Relaxed structures: LuRu on amorphous HfSiO4

The learned potential PET-MAD made the oxide and the electrode by melting and quenching. DFT then relaxed the atoms toward forces of 0.1 eV/Å.

A periodic stack of oxide and electrode (Hf19Lu28O76Ru28Si19), relaxed in r2SCAN:
170
Lattice="10.5 0 0 0 10.5 0 0 0 26.5654" pbc="T T T"
Hf 3.577 7.992 0.001
Si 9.938 1.689 0.286
O 7.068 7.097 0.281
O 0.908 0.989 0.556
O 6.315 2.524 0.63
O 5.368 9.21 0.685
O 1.665 8.878 0.753
Hf 10.01 8.147 1.223
Si 6.724 8.387 1.213
O 8.194 9.123 1.234
Hf 5.301 0.915 1.273
O 10.453 6.217 1.271
O 3.548 6.668 1.442
O 9.022 1.542 1.565
O 3.333 1.077 1.832
O 5.493 4.959 1.818
O 8.448 4.509 1.996
Hf 1.738 10.301 2.22
Hf 6.736 3.613 2.418
Si 4.074 5.489 2.39
Si 9.574 5.539 2.442
O 6.646 0.311 2.478
O 3.025 4.235 2.581
O 10.374 9.659 2.591
O 6.421 7.835 2.715
O 5.171 2.328 2.999
O 8.895 6.984 2.978
Hf 8.514 0.197 3.105
Hf 3.292 2.476 3.352
O 2.935 9.201 3.399
O 1.512 1.197 3.746
O 10.483 4.979 3.654
Si 7.628 7.701 3.803
O 4.318 6.009 3.907
O 8.156 9.108 4.276
O 6.692 4.201 4.356
O 8.573 1.479 4.583
O 1.317 7.614 4.691
Si 2.575 8.622 4.859
O 7.15 6.752 5.002
Hf 0.719 5.849 5.227
Si 1.811 0.999 5.352
O 2.967 2.176 5.435
Si 6.728 5.289 5.511
Si 3.937 6.144 5.457
O 3.69 7.744 5.693
O 2.189 9.961 5.749
O 2.601 5.245 5.786
O 0.568 1.372 6.294
O 5.247 5.543 6.291
Hf 9.103 2.087 6.391
O 9.83 6.504 6.44
O 10.335 4.014 6.538
O 7.773 4.822 6.672
Si 9.298 5.168 7.182
Lu 2.153 3.337 7.383
Lu 0.449 0.065 8.25
Ru 8.396 1.077 8.568
Lu 5.262 5.173 8.797
O 9.485 5.191 8.751
Ru 7.021 2.981 9.261
Lu 6.485 9.267 9.522
Ru 1.888 1.803 9.7
Lu 9.919 3.198 9.77
Ru 2.719 4.361 9.806
Lu 2.376 7.072 9.979
Lu 4.541 2.153 10.105
Lu 9.072 6.712 10.222
Ru 9.153 9.967 10.382
Ru 6.365 6.685 10.943
Lu 2.494 10.11 11.073
Ru 7.077 4.384 11.188
Lu 7.393 1.511 11.567
Ru 0.984 5.68 11.666
Ru 4.64 8.094 11.735
Ru 1.505 3.071 11.772
Ru 10.428 8.545 11.866
Ru 5.056 10.46 12
Lu 4.057 5.088 12.055
Ru 9.313 3.559 12.299
Lu 7.544 8.812 12.514
Lu 10.404 0.794 12.742
Lu 2.078 7.463 13.341
Ru 6.145 3.695 13.395
Lu 8.677 5.912 13.446
Lu 3.411 2.089 13.462
Ru 5.86 6.696 13.834
Lu 0.871 4.39 14.049
Ru 5.879 1.256 14.096
Ru 9.957 8.509 14.33
Lu 4.876 9.203 14.63
Lu 8.494 2.638 14.714
Ru 7.695 10.316 14.704
Ru 1.134 1.695 15.026
Ru 6.964 4.786 15.551
Lu 4.281 5.647 15.577
Ru 0.233 6.617 15.604
Ru 9.786 0.245 15.798
Ru 3.631 1.012 15.953
Ru 5.113 2.979 16.036
Lu 7.795 7.637 16.064
Lu 1.687 9.306 16.277
Ru 9.253 4.786 16.393
Lu 1.961 3.453 16.78
Lu 6.825 0.884 17.003
Ru 9.451 2.438 17.389
Ru 1.267 1.011 17.675
Lu 6.877 4.018 18.198
O 7.748 8.207 18.212
Lu 9.487 9.932 18.523
Lu 3.866 1.26 18.559
O 6.239 5.945 19.036
Si 7.029 7.332 19.351
Ru 8.163 1.616 19.461
Lu 0.478 2.627 19.69
O 5.811 8.077 20.166
O 2.891 6.066 20.343
O 8.183 6.866 20.428
O 10.046 8.819 20.445
O 4.479 0.28 20.528
Hf 6.446 10.266 20.579
O 5.324 4.042 20.722
Hf 4.819 6.018 20.655
O 0.24 6.329 20.706
Si 9.576 7.371 20.994
Si 1.624 5.735 21.295
O 6.686 1.655 21.439
O 1.377 4.142 21.4
O 2.209 10.002 21.577
O 0.377 1.704 21.704
Si 3.459 0.486 21.78
Hf 0.282 10.205 21.779
O 3.013 2.025 21.881
Hf 8.757 2.279 21.904
Si 6.107 3.194 21.869
O 7.355 9.168 21.99
O 7.552 3.858 22.203
O 4.641 6.095 22.571
O 9.391 7.628 22.659
O 1.792 6.393 22.797
O 9.162 0.469 22.984
Hf 1.595 2.864 23.018
O 4.236 0.131 23.203
O 5.309 2.951 23.243
Si 7.875 8.27 23.181
O 9.958 3.231 23.604
O 7.14 6.943 23.649
O 0.728 9.248 23.666
O 2.512 4.108 24.19
Hf 3.56 5.75 24.173
Hf 0.495 7.176 24.264
Si 8.458 0.288 24.424
O 2.079 1.201 24.406
O 8.024 9.228 24.502
Si 3.603 0.577 24.622
O 7.348 1.389 24.635
O 9.978 5.57 24.827
Si 9.402 4.059 24.913
Hf 6.034 2.844 25.091
O 7.75 4.234 25.127
O 5.107 4.679 25.237
Hf 6.574 6.072 25.285
O 2.254 7.009 25.268
O 4.801 7.145 25.274
O 3.149 9.762 25.487
Hf 1.058 10.02 25.506
O 9.62 0.578 25.579
O 4.618 1.368 25.615
O 10.27 8.331 25.818
O 9.943 3.162 26.189

A periodic stack of oxide and electrode (Hf19Lu28O76Ru28Si19), relaxed in r2SCAN:
170
Lattice="10.5 0 0 0 10.5 0 0 0 26.8712" pbc="T T T"
O 1.325 4.31 0.027
Hf 9.821 4.499 0.005
O 1.709 7.345 0.222
O 2.385 10.266 0.153
O 5.017 0.587 0.256
O 8.767 0.741 0.259
O 3.795 5.156 0.369
O 3.307 2.557 0.746
Si 2.674 4.103 0.87
O 7.477 8.439 0.851
Hf 5.719 9.186 0.925
Hf 1.129 9.133 1.125
O 9.894 2.85 1.394
Si 9.597 1.283 1.536
Hf 8.615 7.026 1.6
O 0.394 0.429 1.937
Hf 4.93 1.859 1.875
O 5.964 3.499 1.948
O 9.437 5.13 1.961
O 6.93 6.063 2.174
O 6.329 0.314 2.337
O 2.371 4.453 2.431
O 10.009 8.306 2.539
O 4.809 8.376 2.46
O 8.632 1.44 2.884
Si 6.393 4.755 2.91
O 2.489 9.462 3.005
O 3.748 1.557 3.405
Si 7.425 0.486 3.537
Hf 9.45 3.558 3.458
O 1.022 2.579 3.653
Si 3.843 8.74 3.68
Si 1.717 4.056 3.837
Hf 1.736 0.676 3.95
O 7.561 4.129 3.892
O 5.098 5.077 3.851
O 8.144 9.591 3.907
Si 9.647 8.937 4.057
O 0.391 4.902 4.317
O 3.29 7.431 4.495
O 0.206 10.051 4.532
O 6.681 1.324 4.677
O 4.584 9.715 4.731
O 2.842 4.104 4.966
O 9.529 7.664 5.026
Si 4.393 4.51 5.181
O 9.343 2.773 5.334
Hf 4.697 1.115 5.364
O 2.592 0.902 5.742
O 5.166 3.235 5.762
Si 3.197 6.979 6.044
Lu 7.442 3.361 6.092
Hf 10.162 6.158 6.096
O 4.287 5.73 6.277
O 1.668 6.626 6.475
O 3.696 8.025 7.144
O 5.337 0.86 7.158
Lu 10.146 2.504 7.384
Si 1.972 0.803 7.626
Ru 8.335 5.342 7.856
Lu 4.937 9.495 8.12
Lu 5.601 5.961 8.327
Lu 1.865 7.882 8.521
Lu 8.596 8.102 8.597
Ru 8.426 1.429 8.952
Lu 5.664 2.077 8.951
Ru 3.062 0.355 9.537
Ru 7.911 3.74 9.743
Lu 10.411 5.221 9.72
Ru 7.222 10.084 9.869
Lu 2.38 2.982 9.962
Lu 0.143 10.419 10.185
Ru 2.425 5.861 10.28
Ru 5.729 8.048 10.348
Ru 10.211 2.616 10.663
Ru 0.138 7.705 10.828
Lu 7.664 6.278 11.017
Lu 4.671 5.614 11.494
Lu 2.921 8.42 11.534
Ru 6.412 3.451 11.623
Lu 5.157 0.451 11.667
Ru 8.418 8.919 11.673
Ru 2.404 0.733 11.845
Lu 8.128 1.266 11.968
Lu 1.329 5.84 12.899
Lu 8.949 4.197 13.011
Ru 0.47 9.126 13.043
Lu 0.458 1.501 13.291
Ru 9.166 7.138 13.272
Lu 6.06 8.079 13.267
Lu 3.673 3.032 13.38
Ru 6.523 5.269 13.68
Ru 3.257 10.441 14.005
Ru 6.491 2.572 14.062
Ru 3.941 6.272 14.148
Ru 5.603 0.373 14.447
Ru 2.525 8.155 14.523
Lu 8.548 9.653 14.729
Ru 8.716 1.983 14.976
Ru 0.105 3.47 15.249
Ru 0.346 7.759 15.345
Ru 8.1 6.834 15.421
Ru 4.984 4.164 15.478
Ru 2.286 2.546 15.713
Ru 5.849 6.447 15.953
Lu 1.202 10.432 15.952
Lu 2.449 5.451 16.206
Lu 4.699 8.788 16.179
Ru 10.106 5.53 16.305
Lu 7.644 4.21 16.393
Lu 4.658 1.762 16.578
Lu 0.439 3.063 17.75
Lu 9.864 7.383 18.084
O 0.456 8.811 19.617
O 0.29 1.151 19.767
O 10.302 3.687 20.203
O 9.98 6.431 20.333
O 7.801 4.742 20.425
Si 0.158 10.174 20.468
O 4.907 2.914 20.613
O 2.16 2.683 20.822
Si 9.358 4.976 20.769
Si 0.564 2.385 20.872
O 9.198 9.777 21.122
Si 3.646 2.335 21.438
Hf 6.073 4.356 21.373
Hf 0.642 7.766 21.544
O 3.701 0.735 21.68
O 4.806 5.776 21.746
O 2.659 8.06 21.741
O 1.167 9.939 21.742
O 10.413 1.768 22.201
O 9.524 4.921 22.391
O 1.393 6.003 22.422
O 3.773 3.144 22.853
Hf 3.423 6.588 22.867
Hf 8.557 9.516 22.95
Hf 3.085 9.829 22.859
O 6.917 0.181 22.952
O 7.362 7.921 23.134
O 6.737 4.043 23.158
Si 0.372 5.012 23.286
O 10.197 8.143 23.333
O 1.111 3.614 23.351
O 4.644 8.274 23.381
Hf 0.645 1.804 24.062
Si 6.095 7.956 24.137
O 1.993 0.26 24.24
Si 6.217 0.286 24.392
O 9.377 0.295 24.401
O 4.597 0.447 24.355
Si 3.516 3.579 24.388
O 3.327 5.201 24.436
O 2.281 7.583 24.535
O 0.027 5.55 24.761
O 5.876 6.498 24.849
Hf 6.416 4.534 25.006
O 2.422 2.581 25.082
O 6.46 9.285 25.093
O 7.114 1.381 25.245
O 4.869 3.281 25.251
Hf 0.342 7.555 25.352
O 9.79 2.478 25.459
Si 8.708 1.231 25.586
Hf 3.388 0.998 25.993
O 7.927 4.266 26.129
Hf 3.354 6.758 26.156
O 10.425 9.113 26.455
O 4.533 8.18 26.575
O 9.512 6.58 26.744

A periodic stack of oxide and electrode (Hf19Lu28O76Ru28Si19), relaxed in r2SCAN:
170
Lattice="10.5 0 0 0 10.5 0 0 0 26.0719" pbc="T T T"
O 5.17 9.653 0.091
Hf 0.83 2.422 0.375
O 3.078 5.649 0.399
O 9.416 2.075 0.54
Hf 9.848 6.285 0.735
Si 1.733 8.947 0.867
O 7.68 9.732 0.9
O 0.817 7.63 0.997
O 5.236 7.259 1.377
Si 4.761 8.823 1.438
O 0.947 10.25 1.537
O 8.425 7.138 1.644
O 3.155 8.752 1.685
O 7.177 2.935 1.936
Hf 4.06 5.861 2.023
O 1.857 2.591 2.068
O 10.359 4.94 2.153
O 4.378 3.674 2.279
Hf 7.765 8.72 2.672
O 5.629 9.384 2.68
Si 5.962 3.551 2.823
Si 3.189 2.572 2.91
O 4.033 1.226 2.97
Si 0.25 10.264 3.049
O 6.081 5.166 3.148
O 9.603 9.16 3.18
O 10.073 1.209 3.339
O 2.916 6.276 3.551
Hf 8.28 1.915 3.726
Si 10.123 5.078 3.726
O 7.361 0.217 3.864
O 8.529 4.993 4.036
O 6.122 2.652 4.137
O 1.461 9.951 4.079
Hf 5.3 0.347 4.218
O 7.193 7.375 4.224
O 0.348 6.411 4.316
O 2.886 3.152 4.4
Si 7.127 5.788 4.356
O 0.299 3.84 4.564
Si 1.896 6.492 4.792
O 4.009 9.473 4.78
Si 2.474 9.42 5.212
Si 1.694 3.665 5.387
O 8.304 2.45 5.583
O 2.124 7.857 5.609
O 6.587 5.282 5.808
O 2.139 5.22 5.853
O 5.04 1.307 6.004
Hf 6.273 3.052 6.507
O 1.523 2.656 6.619
O 2.286 10.308 6.554
Hf 3.358 1.552 7.151
O 4.3 3.516 7.263
Lu 6.632 7.112 7.314
Lu 9.514 2.219 7.386
Lu 3.344 5.432 8.094
Ru 7.036 10.108 8.493
Ru 7.24 2.066 8.63
Lu 2.094 9.374 8.568
Ru 9.341 0.117 9.423
Lu 4.858 3.068 9.409
Ru 3.747 0.621 9.543
Ru 5.215 9.026 9.487
Lu 0.252 6.493 9.633
Ru 5.421 6.59 9.587
Lu 7.643 4.613 9.849
Lu 1.278 1.766 10.167
Ru 2.135 4.499 10.389
Lu 8.056 8.133 10.394
Ru 8.966 2.126 10.72
Ru 0.327 9.072 10.656
Ru 10.139 4.29 10.946
Lu 6.465 0.748 11.088
Ru 4.521 4.972 11.207
Lu 2.984 7.298 11.276
Ru 3.662 2.593 11.77
Ru 5.627 8.459 11.878
Ru 6.685 6.197 12.062
Ru 9.218 6.061 12.281
Ru 5.932 3.357 12.544
Lu 2.515 10.361 12.49
Lu 9.671 0.14 12.633
Ru 0.349 7.812 12.789
Ru 1.056 2.148 12.89
Lu 1.455 4.983 13.04
Lu 8.871 3.114 13.361
Ru 4.228 8.685 13.784
Lu 7.661 8.201 13.938
Lu 4.815 5.856 14.047
Ru 7.601 5.331 14.302
Lu 5.923 0.483 14.375
Ru 2.24 7.49 14.449
Lu 3.407 2.628 14.471
Ru 6.3 3.135 14.965
Ru 10.31 9.096 14.978
Ru 8.455 0.833 15.286
Ru 0.375 3.802 15.25
Lu 9.93 6.354 15.386
Ru 3.431 10.439 15.567
Lu 0.724 1.171 15.651
Ru 7.005 6.536 16.343
Lu 4.959 8.293 16.412
Ru 5.256 4.585 16.551
Lu 2.458 5.223 16.619
Lu 8.424 3.47 16.662
Lu 1.615 8.629 16.899
Lu 8.399 9.229 16.975
Lu 4.799 1.782 17.229
O 1.651 6.643 18.174
Lu 6.255 6.037 18.892
O 10.395 8.161 19.222
Si 0.717 6.742 19.474
O 10.351 5.378 19.784
O 8.387 9.665 19.771
O 5.694 9.999 19.76
O 3.031 0.322 19.929
O 0.423 10.481 20.34
O 1.449 2.477 20.392
Si 6.964 9.176 20.435
Si 9.885 9.24 20.359
O 3.85 8.303 20.522
Si 4.221 9.862 20.517
O 6.813 7.561 20.567
Si 1.709 0.922 20.69
O 6.562 4.69 20.724
O 1.432 6.897 20.946
Hf 1.038 4.278 21.198
O 3.004 4.882 21.218
Hf 8.394 5.275 21.181
O 9.388 3.413 21.274
Hf 4.833 4.265 21.788
O 9.699 8.489 21.77
O 7.646 1.466 21.87
Hf 3.245 7.109 22.028
O 6.857 9.528 22.045
O 4.426 10.389 22.037
O 5.284 2.432 22.065
O 2.013 0.866 22.354
Si 8.838 2.346 22.387
O 10.269 5.56 22.421
O 5.027 6.188 22.429
O 10.07 1.368 22.745
O 1.921 8.72 22.711
Hf 6.056 0.851 22.881
Hf 6.318 7.743 22.945
O 7.731 6.326 22.973
Hf 0.378 7.429 23.025
O 1.307 3.375 23.08
Si 1.012 1.788 23.305
O 4.351 8.32 23.487
O 2.081 6.278 23.558
O 4.069 3.966 23.816
Hf 3.13 9.886 23.814
O 8.459 3.056 23.86
Hf 8.956 5.121 23.995
O 4.284 1.171 24.253
O 6.949 8.556 24.617
O 9.939 6.834 24.732
O 6.981 0.692 24.807
O 1.197 1.289 24.804
Si 4.314 2.686 24.88
Hf 2.38 4.782 24.854
O 2.177 9.293 25.429
O 5.719 2.978 25.597
O 0.569 4.266 25.589
O 2.961 2.949 25.744
Si 6.768 9.786 25.662
Hf 7.734 2.819 25.899
O 8.3 4.75 25.9

A periodic stack of oxide and electrode (Hf19Lu28O76Ru28Si19), relaxed in r2SCAN:
170
Lattice="10.5 0 0 0 10.5 0 0 0 26.4658" pbc="T T T"
O 9.03 2.372 0.055
O 3.38 3.76 0.075
Si 0.104 2.09 0.193
O 0.324 0.478 0.317
Hf 4.431 2.085 0.382
O 9.075 6.615 0.355
O 3.365 0.173 0.465
O 6.367 2.18 0.703
Si 7.814 2.768 1.037
O 1.463 5.263 1.067
Hf 0.313 6.878 1.131
O 7.792 4.336 1.215
O 6.56 7.553 1.256
O 9.649 8.855 1.265
O 0.669 2.676 1.627
O 1.615 9.004 1.577
Si 0.254 9.975 1.566
Si 3.093 9.769 1.813
O 3.664 5.769 2.023
O 4.293 8.774 2.038
Hf 7.912 6.073 2.079
O 3.716 2.287 2.178
Hf 2.56 3.866 2.231
O 8.351 2.04 2.483
O 9.87 6.14 2.794
O 6.859 10.301 2.778
O 0.129 0.233 2.986
O 2.812 0.004 3.26
Hf 5.817 8.586 3.282
Si 7.404 1.094 3.518
O 7.753 7.727 3.545
Hf 10.259 2.45 3.551
O 1.085 3.999 3.697
O 7.165 5.133 3.701
Si 3.607 6.097 3.656
O 2.088 6.665 3.992
O 3.5 4.518 4.11
O 4.85 6.984 4.086
O 6.418 2.052 4.286
O 8.681 0.69 4.571
O 9.263 3.873 4.636
Hf 0.437 5.719 4.638
Si 3.623 0.065 4.696
O 10.231 8.229 4.718
O 4.963 9.717 4.697
Si 8.654 7.814 4.884
O 0.929 1.692 4.998
Si 7.955 4.784 5.03
Hf 0.634 10.154 4.981
O 3.819 1.558 5.264
O 8.814 6.242 5.454
Hf 2.514 3.202 5.553
O 2.473 9.873 5.71
O 7.87 8.919 5.794
Si 8.339 10.484 6.072
Hf 5.784 2.482 6.197
O 1.042 4.727 6.24
O 7.119 4.248 6.3
O 4.222 3.695 6.561
O 9.896 10.256 6.592
O 7.242 0.909 6.7
Lu 3.451 10.01 7.945
Lu 0.624 3.955 8.256
Ru 5.936 1.358 8.532
Lu 7.366 4.863 8.595
Lu 10.298 9.047 8.61
Lu 3.866 3.201 8.65
Ru 8.467 2.318 9.047
Ru 1.935 0.188 9.97
Ru 1.938 8.302 9.995
Ru 2.547 5.213 10.066
Ru 8.655 7.167 10.192
Lu 7.521 10.055 10.166
Ru 10.178 1.124 10.275
Ru 0.421 6.405 10.292
Ru 4.353 0.782 10.353
Lu 4.7 7.873 10.851
Lu 6.325 2.678 10.995
Lu 9.409 3.836 11.062
Ru 4.638 4.955 11.256
Ru 6.835 5.797 11.29
Lu 2.447 2.859 11.501
Lu 10.272 9.055 11.864
Ru 5.637 10.222 12.13
Ru 7.367 8.34 12.373
Ru 0.327 1.397 12.554
Lu 2.224 6.279 12.657
Lu 2.753 10.189 12.745
Lu 9.364 6.29 12.952
Ru 7.527 4.128 13.101
Lu 8.092 1.029 13.489
Ru 3.912 8.091 13.67
Lu 5.943 6.457 13.885
Lu 5.037 3.277 14.181
Ru 0.264 0.044 14.483
Lu 10.273 3.475 14.496
Ru 1.038 8.054 14.464
Ru 8.682 8.365 14.521
Lu 5.583 9.889 15.027
Ru 8.166 5.356 15.399
Ru 7.46 2.933 15.591
Ru 0.029 6.259 15.637
Lu 2.063 1.675 15.757
Ru 2.834 9.575 15.79
Ru 8.372 10.183 16.037
Lu 3.324 6.75 16.066
Ru 5.752 4.937 16.243
Ru 4.769 1.663 16.398
Ru 9.754 1.592 16.59
Ru 1.129 4.238 16.796
Lu 7.374 7.516 16.805
Lu 0.327 9.104 16.979
Lu 9.155 4.242 17.596
Lu 7.039 1.232 17.699
Lu 3.946 3.71 17.869
Lu 3.713 10.302 18.049
Lu 0.816 2.07 18.928
O 0.068 8.59 19.237
O 6.607 1.327 20.044
O 4.74 3.265 19.988
O 8.195 9.808 20.015
Si 9.787 9.737 20.212
O 0.142 0.537 20.395
O 1.722 3.354 20.568
O 0.429 6.217 20.635
Si 0.747 7.778 20.556
Si 6.069 2.727 20.759
Si 7.042 10.497 20.935
O 5.771 9.479 21.046
O 3.008 0.841 21.131
O 7.265 3.752 21.065
O 2.079 8.457 21.083
O 10.045 8.613 21.52
Hf 3.409 2.666 21.567
O 3.18 5.203 21.818
Hf 1.15 4.755 21.864
O 5.416 2.341 22.221
O 4.661 7.398 22.347
O 7.567 0.429 22.376
O 7.324 7.955 22.429
Si 5.825 8.518 22.389
Hf 2.02 10.154 22.374
O 10.449 3.526 22.924
Si 4.16 5.943 22.86
Hf 7.178 4.217 23.026
Hf 9.123 7.379 23.016
O 2.367 3.165 23.248
O 8.55 5.555 23.229
O 0.829 0.943 23.288
O 5.422 5.076 23.29
O 0.723 6.546 23.255
Si 0.929 2.494 23.716
O 5.482 9.521 23.652
O 2.242 8.71 23.964
Hf 6.717 0.923 24.141
O 3.155 6.18 24.198
O 7.368 2.752 24.268
Si 1.796 7.19 24.269
O 9.535 8.366 24.617
Hf 3.912 9.837 24.854
O 4.849 1.121 25.026
O 6.849 7.597 25.211
O 0.85 2.624 25.347
O 7.638 10.39 25.52
O 1.538 7.055 25.857
O 4.282 7.941 25.958
Hf 8.306 8.634 26.078
O 5.286 5.666 26.315
Si 5.722 7.208 26.281
Hf 3.284 5.777 26.436

A periodic stack of oxide and electrode (Hf19Lu28O76Ru28Si19), relaxed in r2SCAN:
170
Lattice="10.5 0 0 0 10.5 0 0 0 27.5666" pbc="T T T"
O 10.014 7.572 0.015
O 3.951 0.845 0.089
O 5.61 3.008 0.055
Hf 8.216 6.441 0.315
O 9.915 2.037 0.423
O 4.459 8.579 0.546
O 1.174 10.044 0.484
Si 5.647 4.023 1.321
O 4.123 4.713 1.269
O 6.734 5.236 1.333
O 9.001 10.42 1.435
Hf 0.689 6.674 1.603
O 2.828 6.695 1.89
O 9.434 5.783 2.063
O 7.627 7.7 2.064
Si 1.495 9.927 2.062
O 1.455 4.563 2.175
Si 4.515 9.103 2.158
O 5.792 10.061 2.321
Si 2.962 5.128 2.368
O 3.063 9.791 2.39
Hf 9.684 1.778 2.518
O 0.638 8.603 2.542
O 5.813 3.187 2.691
Hf 7.708 9.635 2.658
O 0.983 0.752 2.92
O 4.709 7.841 3.146
O 7.799 1.513 3.306
Hf 7.623 6.132 3.494
O 0.896 6.462 3.67
Si 6.93 2.821 3.839
O 7.981 4.101 3.837
Hf 10.331 4.588 3.797
O 3.59 4.869 3.818
O 8.798 9.068 4.204
O 10.333 2.505 4.334
Hf 10.432 7.995 4.528
O 9.191 6.291 4.693
O 6.343 6.539 4.88
Hf 1.287 1.283 5.048
O 1.34 9.655 4.988
Hf 4.692 7.541 5.106
O 1.346 4.369 5.206
Si 2.796 5.037 5.246
O 4.431 9.541 5.198
O 6.168 2.621 5.252
O 3.039 1.752 5.678
O 2.999 6.601 5.675
O 3.704 4.286 6.374
Hf 4.683 2.507 6.597
Si 1.25 9.508 6.631
O 0.326 8.163 6.658
Si 4.339 9.707 6.785
O 0.708 0.526 6.941
O 4.946 8.271 7.279
O 2.746 9.627 7.319
O 5.069 0.527 7.364
Lu 3.071 5.054 8.359
Lu 10.118 7.083 8.546
Lu 1.953 0.622 9.08
Lu 6.219 1 9.325
Ru 4.741 3.231 9.417
Lu 4.944 7.947 9.457
Ru 5.696 5.366 9.914
Lu 8.328 4.318 10.071
Ru 0.69 5.08 10.091
Ru 7.653 7.212 10.103
Ru 10.45 2.415 10.224
Ru 2.437 3.057 10.407
Ru 1.258 8.293 10.372
Lu 9.182 9.476 10.775
Ru 4.025 0.983 11.15
Ru 8.528 1.577 11.37
Ru 3.194 9.254 11.432
Lu 3.192 5.638 11.508
Ru 9.583 6.457 11.528
Lu 6.17 9.877 12.214
Lu 1.064 0.731 12.256
Lu 6.047 2.924 12.267
Lu 6.404 6.528 12.289
Lu 0.278 3.777 12.523
Ru 3.136 2.659 12.856
Lu 1.22 7.949 13.043
Ru 8.541 5.261 13.362
Ru 4.237 7.808 13.365
Ru 8.578 0.61 13.528
Ru 3.078 4.919 14.11
Lu 3.554 10.44 14.238
Lu 8.566 8.132 14.401
Ru 6.405 0.531 14.782
Ru 4.707 2.561 14.791
Ru 10.327 0.152 15.035
Lu 0.674 5.642 15.122
Ru 5.768 8.707 15.107
Lu 5.696 5.269 15.178
Lu 8.259 2.788 15.362
Lu 1.661 2.373 15.649
Ru 8.486 5.514 15.739
Ru 0.614 8.54 15.855
Lu 3.205 7.421 15.975
Ru 3.344 4.321 16.641
Ru 6.804 7.295 16.717
Lu 8.112 10.245 16.844
Lu 5.309 2.403 17.3
Ru 10.049 4.25 17.288
Ru 10.212 1.716 17.583
Ru 7.089 4.737 17.742
Ru 1.62 5.461 17.712
Lu 9.575 7.074 17.684
Lu 1.106 10.053 18.071
Lu 4.7 5.77 18.484
Lu 1.841 2.997 18.988
Lu 8.451 3.087 19.284
O 9.08 7.624 19.727
Hf 7.369 6.25 20.076
O 0.416 9.612 20.24
O 5.299 6.075 20.557
Si 9.875 8.483 20.845
O 8.456 4.732 20.872
O 1.874 1.937 21.144
Hf 0.143 0.888 21.356
O 9.526 2.552 21.605
O 3.759 3.679 21.706
O 8.923 9.502 21.749
O 7.394 7.402 21.757
O 0.111 7.493 21.852
Si 9.293 4.103 22.117
Hf 4.162 5.577 22.096
O 2.401 6.366 22.215
Si 3.038 2.339 22.263
O 0.19 4.883 22.344
O 4.094 1.145 22.459
Si 7.613 8.764 22.547
O 6.392 9.801 22.479
Si 0.858 6.339 22.677
O 0.679 0.33 23.164
O 6.836 2.045 23.401
O 8.369 4.199 23.429
Hf 5.551 0.622 23.64
O 5.344 6.178 23.576
O 2.331 2.603 23.711
O 7.974 8.542 24.119
Si 7.419 3.232 24.333
O 0.706 6.665 24.252
O 3.55 4.726 24.409
Si 1.08 0.21 24.736
O 6.161 4.074 24.93
Si 5.07 5.263 24.872
O 2.672 0.025 25.006
Si 2.502 3.589 24.995
O 5.732 9.384 25.278
O 5.082 1.314 25.519
O 8.359 2.655 25.491
O 1.05 4.055 25.456
O 0.352 9.402 25.48
Si 7.301 8.85 25.576
O 0.34 1.33 25.68
Hf 0.871 7.505 25.978
O 2.848 8.099 26.168
O 3.278 3.035 26.309
O 4.906 5.914 26.323
Hf 4.008 9.862 26.344
O 8.17 10.001 26.308
Hf 9.962 3.295 26.411
O 7.302 7.521 26.497
Si 4.511 2.114 26.817
O 9.117 4.982 26.938
Hf 9.898 0.073 27.147
O 1.69 6.189 27.321
Hf 3.625 6.776 27.526
